Relaxed structures from a DFT study of an O vacancy in amorphous In-Zn oxide (In:Zn = 1:2)

They can include metastable forms and reference structures, such as a clean host or a free molecule. Learned potentials proposed many of the starting structures, and made any amorphous part.

A periodic cell (In24O83Zn48, charge +2), relaxed in r2SCAN:
155
Lattice="12.4378 0 0 0 12.4378 0 0 0 12.4378" pbc="T T T"
Zn 4.395 7.589 0.018
O 2.394 8.083 0.004
O 12.252 2.047 0.116
In 12.361 12.274 0.201
O 1.998 0.372 0.286
In 11.6 8.32 0.344
In 1.97 2.511 0.407
O 10.268 12.13 0.389
O 6.45 0.836 0.709
O 4.519 10.742 0.825
Zn 8.316 1.537 1.017
O 7.633 10.096 1.149
Zn 10.261 5.436 1.194
Zn 5.827 2.951 1.435
O 3.714 3.094 1.487
O 8.45 4.668 1.456
Zn 6.292 11.491 1.466
Zn 3.055 11.898 1.546
O 1.596 5.801 1.605
O 10.042 7.445 1.605
Zn 7.032 5.997 1.689
Zn 11.608 2.515 1.906
In 3.673 5.279 1.905
Zn 1.934 7.748 1.917
O 4.147 7.528 2.047
O 0.171 8.505 2.241
O 9.934 1.646 2.278
O 5.648 4.85 2.347
Zn 4.074 9.464 2.328
O 12.327 11.999 2.367
Zn 10.295 12.152 2.397
O 11.116 4.355 2.507
O 7.344 2.389 2.614
O 1.073 2.686 2.555
In 8.582 8.937 2.618
O 2.515 10.489 2.862
O 7.266 7.382 3.054
Zn 0.553 10.267 3.06
O 3.013 0.683 3.197
In 9.063 3.499 3.155
Zn 1.055 0.766 3.289
In 0.672 4.801 3.315
Zn 11.209 7.48 3.259
O 9.654 10.608 3.257
O 5.79 12.005 3.322
In 3.252 2.694 3.656
Zn 5.46 7.644 3.697
O 2.802 4.759 3.848
Zn 6.4 1.343 3.904
Zn 3.974 11.612 4.002
O 5.019 9.504 4.148
Zn 6.042 4.604 4.269
O 9.706 7.963 4.348
O 5.218 2.814 4.422
O 12.317 6.465 4.421
O 8.021 4.85 4.531
Zn 6.734 11.071 4.683
O 2.593 7.87 4.827
Zn 8.228 6.808 4.852
O 12.236 9.884 4.902
O 9.838 2.588 4.976
O 5.234 6.29 5.069
O 0.627 0.743 5.191
Zn 3.263 6.074 5.246
Zn 0.746 8.163 5.237
In 9.954 9.879 5.232
O 0.24 3.967 5.288
O 7.775 9.694 5.308
Zn 9.011 0.918 5.367
Zn 11.715 2.236 5.387
O 7.175 0.501 5.53
In 3.788 9.257 5.846
Zn 12.157 11.619 5.8
O 2.916 2.375 5.869
O 3.6 11.424 5.896
O 10.182 11.965 5.945
Zn 8.442 3.842 6.088
Zn 2.369 0.532 6.199
Zn 4.854 2.701 6.333
In 11.69 5.591 6.326
O 6.104 4.161 6.848
O 7.743 7.068 6.79
In 1.589 3.634 6.925
Zn 5.987 6.145 6.879
O 0.066 7.459 6.939
O 2.858 5.394 7.019
O 9.904 4.847 7.117
O 11.969 2.304 7.325
In 7.477 9.191 7.294
O 9.862 9.459 7.347
O 8.34 2.548 7.5
O 5.233 9.64 7.513
Zn 7.115 0.858 7.582
O 2.604 8.836 7.595
O 5.045 1.285 7.697
O 12.208 11.496 7.77
In 4.545 11.681 7.924
O 7.731 11.431 7.972
O 0.412 5.019 8.129
Zn 1.507 6.731 8.063
Zn 11.366 8.425 8.125
In 9.901 11.559 8.051
O 2.446 12.293 8.141
Zn 8.802 6.137 8.205
In 10.262 3.011 8.284
In 1.511 10.413 8.411
O 5.337 6.765 8.633
In 0.284 0.93 8.685
Zn 3.857 5.426 8.713
O 1.798 2.503 8.761
In 6.661 3.551 8.763
Zn 3.677 2.081 9.092
O 10.221 7.114 9.118
In 4.037 8.389 9.094
O 10.304 1.01 9.165
O 4.608 3.821 9.428
O 7.517 8.815 9.422
O 0.238 9.149 9.473
O 7.026 1.68 9.584
O 7.738 5.132 9.602
O 2.622 6.737 9.671
Zn 7.073 10.762 9.715
Zn 0.766 3.901 9.752
Zn 9.433 8.748 9.81
O 5.273 11.514 9.939
O 11.22 3.837 10.01
O 9.929 10.659 9.97
Zn 6.556 7.174 10.225
O 2.787 10.331 10.266
Zn 8.759 1.043 10.359
Zn 11.059 5.869 10.373
Zn 11.765 10.665 10.364
O 0.511 12.301 10.455
Zn 2.519 12.316 10.805
O 3.799 1.342 10.881
O 5.074 8.511 10.926
O 7.716 11.981 11.077
In 5.862 0.947 11.163
Zn 1.489 9.159 11.171
Zn 4.532 4.142 11.34
O 1.815 4.009 11.364
Zn 4.532 10.357 11.368
Zn 10.837 2.732 11.524
O 12.333 6.801 11.542
In 7.964 4.416 11.706
In 1.856 6.098 11.721
O 8.979 2.457 11.785
O 9.754 5.592 11.777
O 9.735 8.784 11.786
O 6.153 3.322 11.937
O 7.019 6.511 12.104
In 8.989 10.735 12.098
O 3.933 5.688 12.245
O 0.03 10.135 12.157
Zn 8.751 7.259 12.278

A periodic cell (In24O83Zn48, charge +2), relaxed in HSE06:
155
Lattice="12.4378 0 0 0 12.4378 0 0 0 12.4378" pbc="T T T"
Zn 4.345 7.581 0.007
O 12.224 2.048 0.14
In 12.366 12.283 0.209
O 1.986 0.417 0.298
In 11.598 8.33 0.334
O 10.288 12.096 0.384
In 1.918 2.547 0.456
O 6.456 0.818 0.681
O 4.512 10.745 0.816
Zn 8.291 1.555 1.003
O 7.654 10.097 1.145
Zn 10.247 5.448 1.226
Zn 5.817 2.993 1.435
O 3.683 3.111 1.498
O 8.442 4.673 1.46
Zn 6.289 11.483 1.459
Zn 3.065 11.925 1.534
O 1.578 5.779 1.614
O 10.048 7.459 1.599
Zn 7.022 6.001 1.674
Zn 11.574 2.51 1.923
In 3.649 5.28 1.906
Zn 1.91 7.722 1.892
O 4.106 7.536 2.044
O 0.166 8.508 2.226
O 9.898 1.633 2.279
O 5.622 4.88 2.346
Zn 4.064 9.475 2.332
O 12.33 12.005 2.367
Zn 10.299 12.133 2.382
O 11.103 4.35 2.526
O 7.322 2.404 2.602
O 1.045 2.688 2.575
In 8.582 8.94 2.613
O 2.518 10.518 2.856
O 7.26 7.396 3.037
In 9.045 3.491 3.146
Zn 0.561 10.266 3.055
O 3.019 0.705 3.199
Zn 1.064 0.761 3.303
In 0.659 4.795 3.326
Zn 11.216 7.502 3.268
O 9.613 10.619 3.277
O 5.791 11.992 3.321
In 3.253 2.706 3.664
Zn 5.45 7.642 3.691
O 2.789 4.759 3.848
Zn 6.388 1.34 3.886
Zn 3.97 11.619 3.999
O 5.002 9.493 4.147
Zn 6.043 4.603 4.261
O 9.694 7.976 4.331
O 5.211 2.815 4.417
O 12.306 6.456 4.427
O 8.023 4.839 4.529
Zn 6.752 11.094 4.698
Zn 8.224 6.807 4.839
O 2.601 7.877 4.889
O 12.228 9.87 4.892
O 9.848 2.582 4.958
O 5.243 6.288 5.069
O 0.629 0.728 5.201
Zn 3.275 6.071 5.25
In 9.938 9.876 5.233
O 0.258 3.968 5.304
Zn 0.747 8.156 5.256
O 7.769 9.698 5.328
Zn 9.039 0.904 5.354
Zn 11.729 2.241 5.404
O 7.198 0.514 5.502
Zn 12.158 11.599 5.805
O 2.918 2.378 5.87
In 3.797 9.277 5.854
O 3.618 11.427 5.896
O 10.19 11.95 5.953
Zn 8.497 3.831 6.073
Zn 2.379 0.532 6.204
Zn 4.86 2.694 6.331
In 11.713 5.577 6.336
O 7.755 7.065 6.79
In 1.607 3.631 6.929
O 6.085 4.152 6.873
Zn 6.009 6.132 6.876
O 2.871 5.378 7.022
O 0.078 7.435 6.953
O 9.934 4.84 7.113
O 11.958 2.302 7.34
In 7.479 9.18 7.293
O 9.875 9.457 7.34
O 8.349 2.549 7.498
O 5.244 9.642 7.506
Zn 7.122 0.858 7.562
O 2.631 8.885 7.621
O 5.057 1.261 7.682
O 12.228 11.496 7.777
In 4.54 11.674 7.93
O 7.751 11.437 7.952
In 9.908 11.549 8.048
O 0.43 4.998 8.122
Zn 1.519 6.7 8.066
Zn 11.38 8.422 8.126
O 2.461 12.286 8.14
Zn 8.819 6.123 8.204
In 10.256 3.004 8.29
In 1.525 10.428 8.445
O 5.354 6.76 8.638
In 0.275 0.925 8.676
O 1.799 2.486 8.749
Zn 3.879 5.415 8.708
In 6.671 3.538 8.76
O 10.295 1.002 9.15
Zn 3.688 2.078 9.094
O 10.223 7.12 9.122
In 4.047 8.363 9.072
O 4.621 3.816 9.44
O 7.519 8.822 9.411
O 0.24 9.169 9.474
O 7.018 1.679 9.588
O 7.796 5.063 9.589
Zn 0.761 3.87 9.744
O 2.634 6.725 9.665
Zn 7.087 10.777 9.686
Zn 9.432 8.756 9.804
O 5.283 11.495 9.925
O 11.214 3.832 9.997
O 9.935 10.659 9.958
Zn 6.541 7.225 10.246
O 2.762 10.38 10.304
Zn 8.755 1.046 10.351
Zn 11.051 5.874 10.383
Zn 11.766 10.681 10.37
O 0.492 12.333 10.459
Zn 2.499 12.353 10.819
O 3.834 1.319 10.863
O 5.034 8.506 10.914
In 5.871 0.917 11.149
O 7.731 11.968 11.066
Zn 1.484 9.179 11.178
Zn 4.565 4.15 11.346
O 1.754 4.005 11.389
Zn 4.517 10.357 11.354
Zn 10.838 2.74 11.516
O 12.33 6.809 11.548
In 7.982 4.418 11.695
In 1.838 6.084 11.71
O 8.982 2.459 11.776
O 9.768 5.573 11.796
O 9.738 8.792 11.781
O 6.179 3.353 11.959
O 7.042 6.517 12.079
In 8.992 10.734 12.092
O 3.905 5.674 12.248
O 0.025 10.144 12.161
Zn 8.781 7.248 12.274
O 2.364 8.059 12.423

A periodic cell (In24O83Zn48, charge +2), relaxed in r2SCAN:
155
Lattice="12.4378 0 0 0 12.4378 0 0 0 12.4378" pbc="T T T"
Zn 4.466 7.541 0.002
O 12.267 2.02 0.133
In 12.318 12.253 0.237
In 11.506 8.293 0.284
O 1.971 0.296 0.353
In 2.02 2.44 0.363
O 10.221 12.106 0.459
O 6.462 0.858 0.706
O 4.547 10.754 0.834
Zn 8.334 1.557 1.015
Zn 10.268 5.428 1.134
O 7.633 10.066 1.1
Zn 5.819 2.949 1.431
O 8.454 4.697 1.45
Zn 6.324 11.5 1.429
O 3.708 3.061 1.5
O 9.903 7.441 1.566
Zn 2.955 11.703 1.61
O 1.623 5.945 1.668
Zn 7.012 6.005 1.716
Zn 11.658 2.513 1.931
In 3.673 5.328 1.933
Zn 1.845 7.989 1.852
O 4.327 7.494 1.993
O 12.385 8.459 2.193
O 9.958 1.689 2.288
O 5.644 4.819 2.341
Zn 4.093 9.422 2.263
O 2.243 10.025 2.43
O 12.239 11.976 2.415
O 11.174 4.387 2.452
Zn 10.209 12.175 2.459
O 7.377 2.434 2.589
O 1.122 2.601 2.596
In 8.538 8.963 2.619
Zn 0.38 10.199 3.014
In 9.091 3.541 3.143
O 7.246 7.397 3.079
Zn 11.105 7.368 3.208
O 3.061 0.443 3.265
Zn 1.078 0.668 3.297
In 0.708 4.842 3.308
O 6.065 12.011 3.322
O 9.272 10.818 3.436
In 3.232 2.6 3.608
Zn 5.444 7.688 3.704
O 2.818 4.711 3.844
Zn 6.487 1.406 3.908
O 4.866 9.552 4.087
Zn 4.368 11.626 4.108
Zn 6.023 4.595 4.261
O 9.668 8.005 4.301
O 5.198 2.781 4.395
O 12.25 6.46 4.419
O 8.01 4.866 4.525
Zn 7.309 11.276 4.592
Zn 8.182 6.843 4.852
O 2.552 7.844 4.868
O 12.155 9.877 4.89
O 9.926 2.697 4.97
O 5.223 6.304 5.057
O 0.626 0.706 5.189
Zn 3.255 6.051 5.232
Zn 0.693 8.144 5.206
O 0.287 3.988 5.281
In 9.927 9.848 5.289
Zn 11.792 2.254 5.361
O 7.736 9.642 5.352
O 7.302 0.612 5.537
Zn 9.14 1.061 5.48
O 2.907 2.343 5.831
In 3.744 9.253 5.849
Zn 12.132 11.608 5.824
O 3.645 11.426 5.894
O 10.167 11.968 5.984
Zn 8.45 3.886 6.09
Zn 2.382 0.494 6.159
Zn 4.836 2.686 6.311
In 11.693 5.574 6.333
O 6.093 4.146 6.821
O 7.723 7.062 6.795
In 1.616 3.625 6.92
Zn 5.965 6.134 6.866
O 0.061 7.45 6.934
O 2.875 5.375 7.013
O 9.908 4.855 7.137
O 11.978 2.29 7.313
In 7.393 9.186 7.312
O 9.865 9.458 7.393
O 8.367 2.554 7.479
O 5.189 9.617 7.532
Zn 7.113 0.871 7.589
O 2.578 8.834 7.611
O 5.04 1.281 7.691
O 12.203 11.485 7.791
In 4.539 11.675 7.929
O 7.697 11.436 7.971
O 0.421 5.004 8.122
Zn 1.508 6.723 8.051
Zn 11.385 8.417 8.139
In 9.878 11.567 8.073
O 2.436 12.29 8.119
Zn 8.794 6.147 8.203
In 10.283 3.013 8.285
In 1.51 10.415 8.439
O 5.324 6.747 8.623
In 0.311 0.926 8.677
In 6.653 3.562 8.744
Zn 3.843 5.407 8.723
O 1.808 2.508 8.761
Zn 3.675 2.06 9.106
O 10.222 7.111 9.107
In 4.013 8.359 9.099
O 10.29 1.017 9.169
O 4.605 3.803 9.425
O 7.491 8.826 9.422
O 0.233 9.147 9.495
O 7.012 1.696 9.575
O 7.71 5.15 9.594
O 2.61 6.709 9.667
Zn 7.043 10.777 9.722
Zn 0.78 3.911 9.757
Zn 9.415 8.756 9.759
O 11.23 3.83 10.017
O 9.921 10.674 9.982
O 5.246 11.542 9.956
Zn 6.55 7.154 10.201
O 2.765 10.355 10.295
Zn 8.743 1.068 10.356
Zn 11.044 5.856 10.357
Zn 11.764 10.685 10.353
O 0.498 12.322 10.472
O 3.748 1.366 10.934
O 5.068 8.512 10.905
Zn 2.5 12.298 10.867
O 7.703 11.999 11.07
In 5.844 0.972 11.171
Zn 1.47 9.173 11.201
Zn 4.531 4.141 11.336
O 1.784 4.003 11.395
Zn 4.518 10.344 11.379
Zn 10.862 2.72 11.532
O 12.309 6.76 11.555
In 7.946 4.42 11.705
O 9.713 5.614 11.743
O 9.678 8.765 11.73
O 8.993 2.47 11.782
In 1.847 6.098 11.765
O 6.148 3.308 11.923
O 6.954 6.496 12.1
In 8.982 10.733 12.062
O 12.415 10.127 12.156
O 3.916 5.656 12.252
Zn 8.673 7.268 12.287
O 2.429 8.074 12.396

A periodic cell (In24O83Zn48, charge +2), relaxed in HSE06:
155
Lattice="12.4378 0 0 0 12.4378 0 0 0 12.4378" pbc="T T T"
O 12.23 2.022 0.164
In 12.321 12.26 0.245
In 11.507 8.305 0.281
O 1.957 0.349 0.363
In 1.946 2.484 0.438
O 10.242 12.075 0.454
O 6.464 0.845 0.677
O 4.543 10.758 0.823
Zn 8.306 1.581 1
O 7.659 10.075 1.106
Zn 10.251 5.44 1.169
Zn 5.805 2.984 1.427
Zn 6.321 11.496 1.425
O 3.674 3.075 1.515
O 8.445 4.7 1.455
O 9.912 7.454 1.565
Zn 2.957 11.727 1.59
O 1.605 5.925 1.675
Zn 7.001 6.008 1.701
Zn 1.842 7.979 1.842
In 3.648 5.327 1.933
Zn 11.615 2.512 1.952
O 4.277 7.5 1.99
O 12.387 8.46 2.181
O 9.915 1.677 2.29
O 5.617 4.847 2.337
Zn 4.083 9.435 2.26
O 2.242 10.045 2.411
O 12.243 11.984 2.416
Zn 10.21 12.16 2.445
O 11.162 4.383 2.474
O 7.349 2.451 2.578
O 1.097 2.608 2.614
In 8.538 8.963 2.617
Zn 0.386 10.199 3.007
In 9.067 3.532 3.139
O 7.236 7.41 3.063
Zn 11.117 7.394 3.222
O 3.062 0.461 3.262
Zn 1.082 0.667 3.314
In 0.694 4.842 3.321
O 6.064 12.003 3.321
O 9.27 10.808 3.441
In 3.229 2.611 3.619
Zn 5.426 7.682 3.689
O 2.803 4.713 3.843
Zn 6.479 1.402 3.895
O 4.848 9.545 4.084
Zn 4.364 11.629 4.106
Zn 6.022 4.594 4.248
O 9.657 8.016 4.288
O 5.19 2.781 4.388
O 12.244 6.453 4.432
O 8.009 4.857 4.524
Zn 7.334 11.286 4.583
Zn 8.175 6.842 4.838
O 2.561 7.851 4.922
O 12.153 9.865 4.885
O 9.933 2.692 4.952
O 5.23 6.302 5.055
O 0.63 0.697 5.203
Zn 3.264 6.049 5.236
Zn 0.696 8.138 5.231
O 0.302 3.991 5.297
In 9.923 9.843 5.29
Zn 11.804 2.262 5.38
O 7.745 9.653 5.366
O 7.326 0.624 5.512
Zn 9.165 1.052 5.48
O 2.91 2.347 5.832
Zn 12.136 11.592 5.83
In 3.751 9.269 5.855
O 3.655 11.425 5.896
O 10.178 11.956 5.989
Zn 8.495 3.88 6.081
Zn 2.392 0.496 6.167
Zn 4.846 2.679 6.306
In 11.715 5.562 6.345
O 6.085 4.136 6.845
O 7.734 7.061 6.791
In 1.632 3.622 6.924
Zn 5.988 6.12 6.861
O 2.886 5.359 7.016
O 0.076 7.426 6.952
O 9.935 4.85 7.135
O 11.968 2.287 7.328
In 7.393 9.179 7.304
O 9.891 9.459 7.384
O 8.378 2.554 7.477
O 5.203 9.614 7.517
Zn 7.122 0.869 7.568
O 2.606 8.885 7.635
O 5.054 1.255 7.669
O 12.228 11.488 7.797
In 4.539 11.664 7.928
O 7.722 11.44 7.952
O 0.438 4.981 8.119
Zn 1.518 6.689 8.06
Zn 11.403 8.415 8.143
In 9.887 11.556 8.068
O 2.457 12.285 8.12
Zn 8.809 6.138 8.202
In 10.278 3.006 8.29
In 1.527 10.434 8.474
O 5.34 6.742 8.624
In 0.301 0.923 8.671
O 1.809 2.491 8.75
In 6.66 3.549 8.747
Zn 3.864 5.398 8.719
Zn 3.688 2.051 9.097
O 10.224 7.118 9.111
In 4.024 8.333 9.074
O 10.282 1.009 9.153
O 4.615 3.795 9.432
O 7.494 8.828 9.405
O 0.239 9.168 9.496
O 7.005 1.691 9.574
O 7.755 5.092 9.583
O 2.625 6.699 9.662
Zn 7.064 10.788 9.693
Zn 0.775 3.878 9.754
Zn 9.415 8.763 9.755
O 5.261 11.514 9.932
O 11.225 3.824 10.006
O 9.926 10.673 9.972
Zn 6.537 7.195 10.218
Zn 8.739 1.066 10.348
O 2.74 10.405 10.338
Zn 11.036 5.861 10.368
Zn 11.766 10.7 10.357
O 0.478 12.356 10.477
O 3.796 1.339 10.9
O 5.031 8.504 10.893
Zn 2.48 12.344 10.878
O 7.717 11.985 11.061
In 5.856 0.941 11.154
Zn 1.465 9.19 11.207
Zn 4.547 4.132 11.341
O 1.723 3.996 11.428
Zn 4.506 10.345 11.36
Zn 10.856 2.727 11.525
O 12.305 6.773 11.56
In 7.958 4.424 11.694
O 9.684 8.774 11.729
O 8.99 2.473 11.771
O 9.726 5.593 11.761
In 1.822 6.082 11.768
O 6.168 3.335 11.939
O 6.98 6.502 12.078
In 8.988 10.732 12.058
O 12.41 10.136 12.159
O 3.885 5.637 12.253
Zn 8.706 7.257 12.282
Zn 4.404 7.531 12.425
O 2.397 8.05 12.384

A periodic cell (In24O83Zn48, charge +2), relaxed in r2SCAN:
155
Lattice="12.4378 0 0 0 12.4378 0 0 0 12.4378" pbc="T T T"
Zn 4.398 7.569 0.049
O 12.216 2.165 0.112
O 2.384 8.031 0.082
In 12.245 12.401 0.169
O 1.925 0.476 0.344
In 11.63 8.237 0.262
O 10.111 12.254 0.432
In 1.951 2.587 0.458
O 6.658 0.943 0.717
Zn 8.589 1.382 0.798
O 4.629 10.89 0.798
O 7.676 10.101 1.037
Zn 10.287 5.416 1.137
Zn 5.91 2.888 1.385
Zn 6.407 11.561 1.447
O 8.458 4.7 1.453
O 9.967 7.443 1.548
Zn 3.15 12.013 1.512
O 3.748 3.032 1.554
O 1.602 5.732 1.619
Zn 7.056 6.063 1.699
Zn 11.637 2.525 1.947
In 3.685 5.252 1.926
O 2.144 10.275 1.876
Zn 1.922 7.676 2.014
O 4.137 7.535 2.079
O 9.905 1.72 2.242
O 0.083 8.372 2.199
Zn 3.934 9.534 2.171
O 5.662 4.923 2.327
O 12.194 12.032 2.342
O 11.171 4.385 2.466
Zn 10.205 12.213 2.487
O 1.106 2.599 2.61
In 8.527 8.985 2.57
O 7.246 2.638 2.85
Zn 0.395 10.217 2.843
O 7.183 7.457 3.074
In 9.146 3.536 3.156
Zn 11.109 7.375 3.201
O 3.082 0.454 3.267
Zn 1.093 0.624 3.278
In 0.703 4.815 3.349
O 6.048 12.054 3.314
O 9.208 10.874 3.394
In 3.225 2.6 3.683
Zn 5.387 7.78 3.682
O 2.843 4.739 3.866
Zn 6.416 1.399 4.038
Zn 6.358 4.201 3.954
O 4.66 9.638 3.965
O 9.653 8.08 4.232
Zn 4.364 11.612 4.151
O 12.206 6.435 4.416
O 5.142 2.812 4.536
O 8.086 4.947 4.518
Zn 7.325 11.312 4.565
O 12.123 9.917 4.746
Zn 8.177 6.924 4.847
O 2.416 7.815 4.843
O 10.016 2.684 4.912
O 0.629 0.636 5.159
Zn 0.595 8.188 5.171
In 9.886 9.932 5.222
Zn 11.838 2.206 5.332
O 0.319 3.976 5.294
Zn 3.258 6.059 5.285
O 7.682 9.646 5.302
O 4.953 7.129 5.487
O 7.308 0.578 5.562
Zn 9.126 1.175 5.643
O 2.837 2.212 5.802
Zn 12.148 11.553 5.846
In 3.821 9.069 5.867
O 3.645 11.342 5.931
O 10.184 12.006 5.988
Zn 2.371 0.389 6.183
Zn 8.357 3.987 6.159
Zn 4.665 3.059 6.415
In 11.768 5.57 6.363
O 6.343 4.267 6.833
O 3.413 4.785 6.821
O 7.771 7.107 6.794
In 1.644 3.544 6.912
Zn 5.986 6.222 6.863
O 12.416 7.504 6.905
O 9.946 4.866 7.145
O 12.058 2.305 7.292
O 8.503 2.426 7.325
In 7.41 9.226 7.296
O 9.762 9.513 7.315
Zn 7.065 0.92 7.57
O 5.23 9.627 7.583
O 5.022 1.372 7.652
O 2.617 8.825 7.716
O 12.257 11.449 7.804
In 4.583 11.709 7.874
Zn 11.242 8.511 8.012
O 7.722 11.479 7.976
O 0.7 5.135 8.057
In 9.905 11.585 8.072
In 10.328 3.014 8.213
Zn 8.796 6.152 8.193
O 2.49 12.243 8.212
Zn 1.239 7.172 8.384
Zn 3.753 5.415 8.637
In 0.285 0.901 8.694
O 5.357 6.685 8.7
In 1.577 10.403 8.661
O 1.813 2.456 8.797
In 6.587 3.649 8.808
O 10.368 1.038 9.136
Zn 3.707 2.042 9.079
O 10.207 7.14 9.083
In 4.11 8.321 9.107
O 0.194 8.994 9.33
O 4.566 3.83 9.411
O 7.496 8.848 9.444
O 7.056 1.767 9.525
O 7.761 5.156 9.617
O 2.632 6.693 9.648
Zn 0.888 3.964 9.703
Zn 7.057 10.803 9.701
Zn 9.408 8.755 9.785
O 11.334 3.912 9.892
O 5.278 11.59 9.92
O 10.014 10.655 9.969
Zn 6.571 7.166 10.247
Zn 8.791 1.117 10.261
Zn 11.036 5.886 10.308
Zn 11.873 10.47 10.386
O 0.46 12.29 10.494
O 2.679 10.506 10.641
Zn 2.509 0.038 10.879
O 3.861 1.438 10.945
O 5.053 8.538 10.963
O 7.762 12.051 11.023
In 5.931 1.021 11.162
O 1.929 4.022 11.35
Zn 4.387 4.062 11.333
Zn 4.58 10.418 11.338
Zn 10.883 2.942 11.466
O 12.319 6.669 11.545
O 9.039 2.534 11.668
In 7.933 4.434 11.719
O 9.761 5.556 11.735
In 1.885 6.141 11.703
O 9.775 8.769 11.736
O 6.115 3.332 11.894
In 9.042 10.742 12.001
O 7.032 6.534 12.11
O 3.949 5.673 12.266
Zn 8.773 7.259 12.263
Zn 1.832 9.834 12.297
O 12.328 10.205 12.275

A periodic cell (In24O83Zn48, charge +2), relaxed in HSE06:
155
Lattice="12.4378 0 0 0 12.4378 0 0 0 12.4378" pbc="T T T"
Zn 4.34 7.566 0.039
O 12.195 2.162 0.132
O 2.349 8.019 0.053
In 12.246 12.409 0.175
O 1.916 0.511 0.343
In 11.622 8.249 0.251
O 10.121 12.24 0.43
In 1.913 2.614 0.484
O 6.656 0.936 0.697
Zn 8.592 1.379 0.777
O 4.618 10.894 0.796
O 7.697 10.113 1.049
Zn 10.269 5.427 1.18
Zn 5.917 2.891 1.376
Zn 6.396 11.56 1.448
O 8.448 4.694 1.455
O 9.973 7.453 1.547
Zn 3.136 12.027 1.502
O 3.72 3.043 1.555
O 1.589 5.713 1.627
Zn 7.046 6.058 1.684
In 3.665 5.245 1.924
O 2.138 10.284 1.865
Zn 11.612 2.53 1.956
Zn 1.896 7.656 1.969
O 4.097 7.542 2.072
O 9.88 1.712 2.242
O 0.075 8.378 2.18
Zn 3.918 9.541 2.173
O 5.638 4.945 2.323
O 12.2 12.039 2.341
O 11.162 4.38 2.491
Zn 10.21 12.204 2.48
O 1.091 2.606 2.623
In 8.525 8.986 2.572
O 7.232 2.646 2.848
Zn 0.391 10.218 2.837
O 7.175 7.469 3.054
In 9.131 3.523 3.158
Zn 11.12 7.399 3.213
O 3.081 0.463 3.264
Zn 1.092 0.634 3.292
O 6.048 12.045 3.322
In 0.696 4.812 3.361
O 9.218 10.859 3.398
In 3.221 2.607 3.683
Zn 5.373 7.783 3.671
Zn 6.347 4.202 3.934
O 2.835 4.741 3.865
Zn 6.411 1.396 4.033
O 4.639 9.633 3.966
O 9.643 8.085 4.224
Zn 4.359 11.61 4.154
O 12.209 6.433 4.421
O 5.133 2.81 4.525
O 8.078 4.937 4.511
Zn 7.35 11.325 4.564
O 12.119 9.905 4.747
Zn 8.173 6.918 4.838
O 10.021 2.674 4.897
O 2.426 7.817 4.927
O 0.631 0.629 5.171
Zn 0.6 8.184 5.197
In 9.882 9.922 5.226
Zn 11.847 2.219 5.348
O 0.335 3.982 5.306
Zn 3.272 6.055 5.293
O 7.691 9.658 5.317
O 7.326 0.592 5.546
O 4.971 7.123 5.485
Zn 9.145 1.171 5.655
O 2.833 2.218 5.794
Zn 12.143 11.547 5.847
In 3.839 9.071 5.878
O 3.657 11.338 5.94
O 10.186 11.989 5.993
Zn 2.383 0.392 6.188
Zn 8.368 3.99 6.158
Zn 4.672 3.055 6.405
In 11.787 5.561 6.368
O 6.35 4.261 6.845
O 3.423 4.774 6.83
O 7.781 7.108 6.797
In 1.659 3.543 6.913
Zn 6 6.222 6.874
O 12.414 7.486 6.92
O 9.97 4.865 7.132
O 12.053 2.314 7.307
O 8.513 2.428 7.325
In 7.417 9.222 7.293
O 9.775 9.512 7.313
Zn 7.066 0.913 7.55
O 5.022 1.351 7.643
O 5.238 9.621 7.577
O 2.634 8.849 7.743
O 12.272 11.457 7.809
In 4.574 11.698 7.88
O 0.716 5.123 8.047
Zn 11.249 8.503 8.023
O 7.739 11.48 7.96
In 9.91 11.575 8.068
In 10.323 3.019 8.211
Zn 8.81 6.138 8.194
O 2.501 12.229 8.215
Zn 1.255 7.172 8.379
Zn 3.779 5.402 8.644
In 0.27 0.901 8.687
O 5.38 6.685 8.723
In 1.585 10.411 8.676
O 1.816 2.44 8.784
In 6.604 3.626 8.8
O 10.361 1.034 9.113
Zn 3.719 2.042 9.082
O 10.198 7.148 9.098
In 4.117 8.304 9.092
O 0.196 9.022 9.329
O 4.593 3.824 9.424
O 7.494 8.864 9.436
O 7.046 1.749 9.521
O 7.854 5.043 9.593
O 2.643 6.682 9.64
Zn 0.876 3.94 9.687
Zn 7.069 10.826 9.679
Zn 9.402 8.767 9.788
O 11.325 3.908 9.88
O 5.282 11.574 9.907
O 10.008 10.661 9.965
Zn 8.789 1.114 10.247
Zn 11.03 5.887 10.318
Zn 6.546 7.252 10.287
Zn 11.867 10.494 10.383
O 0.443 12.32 10.497
O 2.661 10.534 10.657
Zn 2.492 0.065 10.882
O 3.891 1.418 10.931
O 5.014 8.542 10.96
O 7.77 12.044 11.024
In 5.94 1.006 11.153
Zn 4.449 4.083 11.341
Zn 4.56 10.429 11.331
O 1.857 4.022 11.368
Zn 10.889 2.942 11.456
O 12.318 6.696 11.537
O 9.047 2.526 11.655
In 7.963 4.429 11.7
In 1.865 6.127 11.684
O 9.769 8.781 11.74
O 9.785 5.535 11.761
O 6.151 3.346 11.904
In 9.043 10.745 12.004
O 7.06 6.529 12.078
O 3.917 5.663 12.267
Zn 8.806 7.241 12.262
Zn 1.816 9.836 12.296
O 12.316 10.213 12.272
